Relaxed surfaces of Sc4IrGa12 (Im-3m)

Miller indices refer to the conventional cell with roughly a = 8.3 Å. A slab's termination, or an adsorbate's site, needn't be the most stable one. Unless it was free, the lattice is the bulk crystal's, which may come from another functional.

A (100) slab (36 Ga, 3 Ir and 12 Sc atoms), relaxed in r2SCAN with the first 17 atoms held:
51
Lattice="8.3214 0 0 0 8.3214 0 0 0 25.6696" pbc="T T F"
Ga 4.161 4.161 11.611
Ga 4.161 0 11.979
Sc 2.08 2.08 11.979
Sc 6.241 2.08 11.979
Ga 0 4.161 11.979
Sc 2.08 6.241 11.979
Sc 6.241 6.241 11.979
Ga 0 0 12.346
Ga 2.08 0 14.059
Ga 6.241 0 14.059
Ga 4.161 1.712 14.059
Ga 0 2.08 14.059
Ga 1.712 4.161 14.059
Ir 4.161 4.161 14.059
Ga 6.609 4.161 14.059
Ga 0 6.241 14.059
Ga 4.161 6.609 14.059
Ga 0 0 7.17
Ga 4.161 0 7.838
Ga 0 4.161 7.838
Ga 4.161 4.161 7.76
Sc 1.897 1.897 8.014
Sc 6.424 1.897 8.014
Sc 1.897 6.424 8.014
Sc 6.424 6.424 8.014
Ir 0 0 9.791
Ga 4.161 2.116 9.804
Ga 2.116 4.161 9.804
Ga 6.205 4.161 9.804
Ga 4.161 6.205 9.804
Ga 2.466 0 9.998
Ga 5.855 0 9.998
Ga 0 2.466 9.998
Ga 0 5.855 9.998
Ga 0 0 15.668
Ga 4.161 0 16.096
Sc 2.03 2.03 16.143
Sc 6.291 2.03 16.143
Ga 0 4.161 16.096
Sc 2.03 6.291 16.143
Sc 6.291 6.291 16.143
Ga 4.161 4.161 16.595
Ir 0 0 18.006
Ga 4.161 1.862 18.116
Ga 1.862 4.161 18.116
Ga 6.459 4.161 18.116
Ga 4.161 6.459 18.116
Ga 2.352 0 18.465
Ga 5.97 0 18.465
Ga 0 2.352 18.465
Ga 0 5.97 18.465

A (111) slab (60 Ga, 5 Ir and 20 Sc atoms), relaxed in r2SCAN with the first 34 atoms held:
85
Lattice="11.7682 0 0 5.8841 10.1916 0 0 0 25.9222" pbc="T T F"
Ir 0 0 11.266
Ga 5.884 1.398 12.254
Ga 4.153 4.397 12.254
Ga 7.615 4.397 12.254
Sc 2.942 1.699 12.467
Sc 8.826 1.699 12.467
Ga 10.297 4.246 12.467
Ga 13.239 4.246 12.467
Sc 5.884 6.794 12.467
Ga 8.826 6.794 12.467
Sc 11.768 6.794 12.467
Ga 14.71 6.794 12.467
Ga 10.297 9.342 12.467
Ga 13.239 9.342 12.467
Ga 11.768 1.999 12.679
Ga 7.615 9.192 12.679
Ga 15.921 9.192 12.679
Ir 5.884 3.397 13.668
Ga 11.768 4.795 14.657
Ga 10.037 7.794 14.657
Ga 13.499 7.794 14.657
Sc 0 0 14.869
Ga 2.942 0 14.869
Sc 5.884 0 14.869
Ga 8.826 0 14.869
Ga 1.471 2.548 14.869
Ga 10.297 2.548 14.869
Sc 2.942 5.096 14.869
Sc 8.826 5.096 14.869
Ga 4.413 7.644 14.869
Ga 7.355 7.644 14.869
Ga 4.153 2.398 15.081
Ga 7.615 2.398 15.081
Ga 5.884 5.396 15.081
Ga 11.768 4.601 7.429
Ga 9.868 7.891 7.429
Ga 13.668 7.891 7.429
Ga 2.877 0.09 7.469
Ga 8.891 0.09 7.469
Ga 1.517 2.447 7.469
Ga 10.251 2.447 7.469
Ga 4.524 7.655 7.469
Ga 7.245 7.655 7.469
Ga 4.435 2.561 7.614
Ga 7.333 2.561 7.614
Ga 5.884 5.07 7.614
Sc 8.872 5.123 7.806
Sc 14.664 5.123 7.806
Sc 11.768 10.138 7.806
Sc 0 0 8.011
Ir 11.768 6.794 8.577
Ga 1.804 1.041 9.884
Ga 9.964 1.041 9.884
Ga 5.884 8.109 9.884
Ga 4.419 0.867 10.021
Ga 7.349 0.867 10.021
Ga 2.96 3.393 10.021
Ga 8.808 3.393 10.021
Ga 4.426 5.931 10.021
Ga 7.343 5.931 10.021
Sc 11.768 3.352 10.161
Ga 10.103 5.833 10.235
Ga 13.434 5.833 10.235
Sc 8.787 8.516 10.161
Sc 14.749 8.516 10.161
Ga 11.768 8.717 10.235
Sc 5.884 3.397 10.313
Ir 11.768 6.794 16.2
Sc 5.884 3.397 16.992
Sc 11.768 3.419 17.141
Sc 8.845 8.482 17.141
Sc 14.691 8.482 17.141
Ir 0 0 17.373
Ga 4.555 0.885 17.506
Ga 7.213 0.885 17.506
Ga 3.044 3.502 17.506
Ga 8.724 3.502 17.506
Ga 4.373 5.804 17.506
Ga 7.395 5.804 17.506
Ga 9.974 5.758 17.501
Ga 13.562 5.758 17.501
Ga 11.768 8.866 17.501
Ga 2.024 1.169 17.599
Ga 9.744 1.169 17.599
Ga 5.884 7.854 17.599

A (310) slab (48 Ga, 4 Ir and 16 Sc atoms), relaxed in r2SCAN with the first 28 atoms held:
68
Lattice="8.3214 0 0 -4.1607 13.1572 0 0 0 25.4258" pbc="T T F"
Ga 0 1.974 10.739
Ga 0 8.552 10.739
Ga 4.161 1.857 11.088
Sc 2.08 3.947 11.397
Sc 6.241 3.947 11.397
Ga -1.712 10.526 11.397
Ga 1.712 10.526 11.397
Ir 4.161 10.526 11.397
Ga 0 6.037 11.706
Ga 4.161 5.921 12.055
Ga 0 12.499 12.055
Ga 4.161 12.848 12.171
Ga 2.08 1.316 12.713
Ga 6.241 1.316 12.713
Sc -2.08 7.894 12.713
Sc 2.08 7.894 12.713
Ga 0 2.94 13.254
Ga 4.161 3.289 13.371
Ga 0 9.868 13.371
Ga 4.161 9.752 13.72
Ir 0 5.263 14.029
Ga 2.448 5.263 14.029
Ga 5.873 5.263 14.029
Sc -2.08 11.842 14.029
Sc 2.08 11.842 14.029
Ga 4.161 0.774 14.338
Ga 0 0.658 14.686
Ga 4.161 7.236 14.686
Ga -1.744 11.63 7.566
Ga 3.686 0.611 7.716
Sc 6.12 5.175 7.808
Ga -0.092 7.197 8.21
Ga 4.127 7.208 8.185
Ga 0.195 0.733 8.366
Ga 6.749 2.49 8.526
Ga 1.907 2.649 8.726
Ir 4.373 2.603 8.844
Sc -2.212 9.211 8.919
Ga 4.169 11.368 8.879
Sc 2.208 9.291 8.954
Ga 0.124 4.608 9.247
Ga 3.924 4.925 9.408
Ga 0.04 11.125 9.377
Ga 1.991 6.588 9.905
Sc 6.238 0.005 10.076
Ga 6.189 6.571 10.147
Sc -2.062 13.121 10.273
Ga 4.129 8.157 10.7
Ga -0.049 7.634 14.724
Sc 6.247 2.615 15.208
Sc 2.131 2.676 15.296
Ga 2.026 9.217 15.275
Ga -2.174 9.209 15.513
Ga -0.265 10.838 16.041
Ga 4.127 4.668 16.061
Ga 4.287 11.188 16.177
Ga -0.005 4.42 16.531
Sc -1.977 6.546 16.507
Sc 1.928 6.549 16.453
Ir 4.311 0.004 16.572
Ga 1.898 0.065 16.758
Ga 6.738 0.071 16.794
Ga 0.089 1.902 17.064
Ga 0.039 8.564 17.239
Ga 4.05 8.6 17.203
Sc 1.954 10.621 17.621
Ga 4.758 2.005 17.774
Ga 5.929 4.173 17.866

A (332) slab (72 Ga, 6 Ir and 24 Sc atoms), relaxed in r2SCAN with the first 41 atoms held:
102
Lattice="11.7682 0 0 0 13.7994 0 0 0 25.3365" pbc="T T F"
Ga 4.153 3.025 10.79
Ga 7.615 3.025 10.79
Sc 0 0.627 10.998
Ga 2.942 0.627 10.998
Sc 5.884 0.627 10.998
Ga 8.826 0.627 10.998
Ir 0 7.527 10.998
Ga 4.153 12.029 11.206
Ga 7.615 12.029 11.206
Ga 1.471 11.918 11.442
Ga 10.297 11.918 11.442
Ga 5.884 9.076 11.728
Sc 2.942 9.409 11.885
Sc 8.826 9.409 11.885
Ga 0 9.741 12.042
Ga 4.413 6.9 12.329
Ga 7.355 6.9 12.329
Ga 1.731 6.789 12.564
Ga 10.037 6.789 12.564
Sc 0 4.391 12.772
Ga 2.942 4.391 12.772
Sc 5.884 4.391 12.772
Ga 8.826 4.391 12.772
Ir 5.884 11.29 12.772
Ga 1.731 1.993 12.981
Ga 10.037 1.993 12.981
Ga 4.413 1.882 13.216
Ga 7.355 1.882 13.216
Ga 0 12.839 13.503
Sc 2.942 13.172 13.659
Sc 8.826 13.172 13.659
Ga 5.884 13.505 13.816
Ga 1.471 10.663 14.103
Ga 10.297 10.663 14.103
Ga 4.153 10.552 14.338
Ga 7.615 10.552 14.338
Ir 0 1.254 14.546
Sc 0 8.154 14.546
Ga 2.942 8.154 14.546
Sc 5.884 8.154 14.546
Ga 8.826 8.154 14.546
Ga 2.891 6.815 7.42
Ga 8.877 6.815 7.42
Ga 1.421 4.495 7.709
Ga 10.347 4.495 7.709
Sc 5.884 6.528 7.712
Ga 3.94 4.478 7.788
Ga 7.828 4.478 7.788
Sc 0 6.928 7.826
Ga 0 2.383 8.133
Ga 5.884 1.476 8.186
Ga 2.064 12.761 8.403
Ga 9.704 12.761 8.403
Ir 0 0.069 8.533
Sc 2.917 1.838 8.473
Sc 8.851 1.838 8.473
Ga 4.567 13.09 8.547
Ga 7.201 13.09 8.547
Ir 5.884 3.735 9.094
Ga 3.015 10.568 9.167
Ga 8.753 10.568 9.167
Sc 0 10.676 9.313
Ga 1.789 8.313 9.372
Ga 9.979 8.313 9.372
Ga 4.451 8.181 9.506
Ga 7.317 8.181 9.506
Sc 5.884 10.698 9.493
Ga 0 5.239 10.027
Sc 2.902 5.704 10.269
Sc 8.867 5.704 10.269
Ga 5.884 5.923 10.361
Ga 1.488 3.17 10.559
Ga 10.28 3.17 10.559
Ga 4.325 5.746 14.832
Ga 7.443 5.746 14.832
Ga 1.438 5.677 14.983
Ga 10.33 5.677 14.983
Sc 2.908 3.071 15.341
Sc 8.86 3.071 15.341
Ga 5.884 2.874 15.624
Ga 4.473 0.603 16.02
Ga 7.295 0.603 16.02
Ga 0 3.325 16.009
Sc 5.884 11.861 16.121
Sc 0 12.057 16.143
Ga 1.771 0.618 16.213
Ga 9.997 0.618 16.213
Ga 2.978 12.217 16.48
Ga 8.79 12.217 16.48
Ga 1.351 9.52 16.734
Ga 10.418 9.52 16.734
Ir 5.884 6.506 16.762
Sc 3.126 7.182 17.098
Sc 8.643 7.182 17.098
Ga 4.459 4.532 17.231
Ga 7.309 4.532 17.231
Ga 0 6.898 17.241
Ga 3.816 10.039 17.204
Ga 7.952 10.039 17.204
Ga 1.718 4.722 17.423
Ga 10.051 4.722 17.423
Ga 5.884 8.778 17.515

A (211) slab (48 Ga, 4 Ir and 16 Sc atoms), relaxed in r2SCAN with the first 26 atoms held:
68
Lattice="7.2065 0 0 0 11.7682 0 0 0 28.09" pbc="T T F"
Ga 1.413 4.153 11.847
Ga 1.413 7.615 11.847
Ga 1.201 1.471 11.997
Ga 1.201 10.297 11.997
Sc 3.603 0 12.846
Ga 3.603 2.942 12.846
Ir 0 5.884 12.846
Sc 3.603 5.884 12.846
Ga 3.603 8.826 12.846
Ga 6.005 1.471 13.695
Ga 6.005 10.297 13.695
Ga 5.793 4.153 13.846
Ga 5.793 7.615 13.846
Ga 0.989 0 14.244
Sc 1.201 2.942 14.545
Sc 1.201 8.826 14.545
Ga 1.413 5.884 14.845
Ga 3.816 1.731 15.244
Ga 3.816 10.037 15.244
Ga 3.603 4.413 15.394
Ga 3.603 7.355 15.394
Ir 2.402 0 16.243
Sc 6.005 0 16.243
Ga 6.005 2.942 16.243
Sc 6.005 5.884 16.243
Ga 6.005 8.826 16.243
Ga 3.125 0 7.667
Ga 3.662 5.884 7.848
Sc 3.641 2.972 7.968
Sc 3.641 8.797 7.968
Ga 6.247 1.912 8.437
Ga 6.247 9.856 8.437
Ga 6.018 4.545 8.455
Ga 6.018 7.224 8.455
Ir 4.967 0 9.246
Ga 1.167 3.022 9.296
Ga 1.167 8.746 9.296
Sc 0.999 0 9.496
Sc 1.172 5.884 9.61
Ga 3.613 4.426 10.308
Ga 3.613 7.342 10.308
Ga 3.397 1.645 10.408
Ga 3.397 10.123 10.408
Ga 5.748 5.884 10.857
Sc 6.01 2.972 11.23
Sc 6.01 8.796 11.23
Ga 6.167 0 11.43
Ga 0.961 1.8 17.158
Ga 1.133 4.418 17.154
Ga 1.133 7.35 17.154
Ga 0.961 9.968 17.158
Ga 3.387 5.884 17.531
Sc 3.572 2.897 17.816
Sc 3.572 8.871 17.816
Ga 3.922 0 18.334
Ga 6.029 1.577 18.88
Ga 6.029 10.191 18.88
Ga 6.148 4.273 19.002
Ga 6.148 7.495 19.002
Sc 1.245 0 19.223
Sc 1.529 5.884 19.576
Ir 4.401 5.884 19.695
Ga 1.077 2.856 19.756
Ga 1.077 8.913 19.756
Ga 3.126 1.42 20.69
Ga 3.126 10.348 20.69
Ga 3.714 3.852 20.777
Ga 3.714 7.916 20.777

A (321) slab (60 Ga, 5 Ir and 20 Sc atoms), relaxed in r2SCAN with the first 34 atoms held:
85
Lattice="7.2065 0 0 -2.4022 17.9762 0 0 0 26.7725" pbc="T T F"
Sc 6.005 1.284 11.342
Ga 3.603 5.778 11.342
Sc 1.201 10.272 11.342
Ir 4.804 10.272 11.342
Ga -1.201 14.766 11.342
Ga 5.793 4.23 11.603
Ga 1.201 13.161 11.898
Ga -1.201 17.655 11.898
Ga 3.391 8.383 11.996
Ga 1.413 2.341 12.257
Sc 6.005 7.062 12.454
Sc 1.201 16.05 12.454
Ga 3.391 11.783 12.651
Ga 1.413 5.741 12.912
Ga 3.603 0.963 13.01
Ga 3.603 14.445 13.01
Ga -0.989 9.894 13.305
Ir 0 3.852 13.566
Sc 3.603 3.852 13.566
Ga 1.201 8.346 13.566
Sc -1.201 12.84 13.566
Ga 3.603 17.334 13.566
Ga -1.413 15.786 13.827
Ga 3.603 6.741 14.122
Ga 1.201 11.235 14.122
Ga 5.793 1.963 14.22
Ga 1.413 13.897 14.481
Sc 1.201 0.642 14.678
Sc 3.603 9.63 14.678
Ga 5.793 5.363 14.875
Ga 1.413 17.297 15.136
Ga 6.005 8.025 15.234
Ga 3.603 12.519 15.234
Ga 1.413 3.474 15.529
Ga 4.074 12.577 7.308
Ga 3.327 14.886 7.703
Ga 5.758 0.948 8.368
Ga 1.2 9.516 8.412
Sc -1.258 10.902 8.387
Ga -1.113 13.788 8.528
Ga 3.407 5.084 8.731
Ga 6.219 3.359 8.967
Ga 1.153 12.302 9.023
Ir 2.741 16.728 9.1
Sc -1.574 16.702 9.209
Sc 3.623 7.865 9.306
Ga 3.313 10.767 9.268
Ga 5.849 5.992 9.521
Ga 0.991 15.011 9.515
Ga 1.216 1.638 9.6
Ga -0.903 8.665 9.956
Ga 3.393 0.202 10.099
Sc 1.171 4.494 10.42
Sc 3.609 13.479 10.375
Ga 3.619 2.897 10.484
Ga 1.199 7.358 10.695
Ga -0.958 12.212 10.794
Ga 3.776 16.313 11.205
Sc 1.187 6.402 15.719
Sc 3.656 15.452 15.744
Ga 3.566 1.943 15.798
Ga -1.317 10.911 15.796
Ir 0.013 15.392 15.863
Ga 0.996 9.333 16.1
Ga 3.558 4.738 16.325
Ga 6.054 0.341 16.543
Ga 3.802 7.455 16.612
Sc 5.997 3.185 16.738
Sc 1.092 12.287 16.736
Ga -1.445 13.703 16.853
Ga -1.429 16.971 17.111
Ga 1.167 1.657 17.633
Ga 5.935 5.858 17.605
Sc 3.563 0.056 17.846
Ga 3.431 13.357 17.781
Ga 1.559 15.241 17.833
Sc 5.897 8.808 17.902
Ga 3.611 10.75 17.903
Ir 2.273 8.652 18.084
Ga 1.101 4.276 18.165
Ga -1.204 11.664 18.368
Ga 3.496 2.911 18.492
Ga 0.76 6.862 18.707
Sc 3.366 5.89 18.817
Ga 0.927 10.404 19.01

A (332) slab (72 Ga, 6 Ir and 24 Sc atoms), relaxed in r2SCAN with the first 43 atoms held:
102
Lattice="11.7682 0 0 0 13.7994 0 0 0 25.5447" pbc="T T F"
Ga 4.153 10.552 10.79
Ga 7.615 10.552 10.79
Ir 0 1.254 10.998
Sc 0 8.154 10.998
Ga 2.942 8.154 10.998
Sc 5.884 8.154 10.998
Ga 8.826 8.154 10.998
Ga 4.153 5.756 11.206
Ga 7.615 5.756 11.206
Ga 1.471 5.645 11.442
Ga 10.297 5.645 11.442
Ga 5.884 2.804 11.728
Sc 2.942 3.136 11.885
Sc 8.826 3.136 11.885
Ga 0 3.469 12.042
Ga 4.413 0.627 12.329
Ga 7.355 0.627 12.329
Ga 1.731 0.516 12.564
Ga 10.037 0.516 12.564
Ir 5.884 5.018 12.772
Sc 0 11.918 12.772
Ga 2.942 11.918 12.772
Sc 5.884 11.918 12.772
Ga 8.826 11.918 12.772
Ga 1.731 9.52 12.981
Ga 10.037 9.52 12.981
Ga 4.413 9.409 13.216
Ga 7.355 9.409 13.216
Ga 0 6.567 13.503
Sc 2.942 6.9 13.659
Sc 8.826 6.9 13.659
Ga 5.884 7.232 13.816
Ga 1.471 4.391 14.103
Ga 10.297 4.391 14.103
Ga 4.153 4.28 14.338
Ga 7.615 4.28 14.338
Sc 0 1.882 14.546
Ga 2.942 1.882 14.546
Sc 5.884 1.882 14.546
Ga 8.826 1.882 14.546
Ir 0 8.781 14.546
Ga 4.153 13.283 14.755
Ga 7.615 13.283 14.755
Ga 2.88 0.496 7.446
Ga 8.888 0.496 7.446
Sc 5.884 0.206 7.701
Ga 1.377 11.87 7.727
Ga 10.391 11.87 7.727
Sc 0 0.571 7.849
Ga 3.926 11.984 7.789
Ga 7.842 11.984 7.789
Ga 5.884 8.862 8.159
Ga 0 9.429 8.277
Ga 4.388 6.735 8.534
Ga 7.38 6.735 8.534
Sc 2.968 9.385 8.485
Sc 8.801 9.385 8.485
Ga 1.504 6.857 8.735
Ga 10.264 6.857 8.735
Ga 2.94 4.502 9.031
Ga 8.829 4.502 9.031
Ir 5.884 11.161 9.056
Ga 1.809 2.083 9.347
Ga 9.959 2.083 9.347
Sc 0 4.393 9.361
Sc 5.884 4.45 9.449
Ga 4.456 1.906 9.492
Ga 7.312 1.906 9.492
Ga 0 12.74 10.049
Sc 2.87 13.215 10.274
Sc 8.899 13.215 10.274
Ga 5.884 13.399 10.335
Ga 1.448 10.634 10.516
Ga 10.32 10.634 10.516
Ga 1.405 13.219 15.038
Ga 10.363 13.219 15.038
Sc 2.877 10.564 15.342
Sc 8.891 10.564 15.342
Ga 5.884 10.319 15.676
Ga 4.481 8.081 16.045
Ga 7.287 8.081 16.045
Ga 0 10.796 15.984
Sc 5.884 5.537 16.138
Sc 0 5.717 16.158
Ga 1.763 8.1 16.202
Ga 10.006 8.1 16.202
Ga 3.02 5.945 16.498
Ga 8.748 5.945 16.498
Ir 5.884 0.205 16.639
Ga 1.307 3.089 16.806
Ga 10.461 3.089 16.806
Ir 0 0.791 16.887
Sc 3.162 0.859 17.121
Sc 8.606 0.859 17.121
Ga 4.454 12.051 17.141
Ga 7.314 12.051 17.141
Ga 3.765 3.707 17.18
Ga 8.003 3.707 17.18
Ga 1.604 12.208 17.436
Ga 10.164 12.208 17.436
Ga 5.884 2.478 17.455
Ga 0 0 19.169
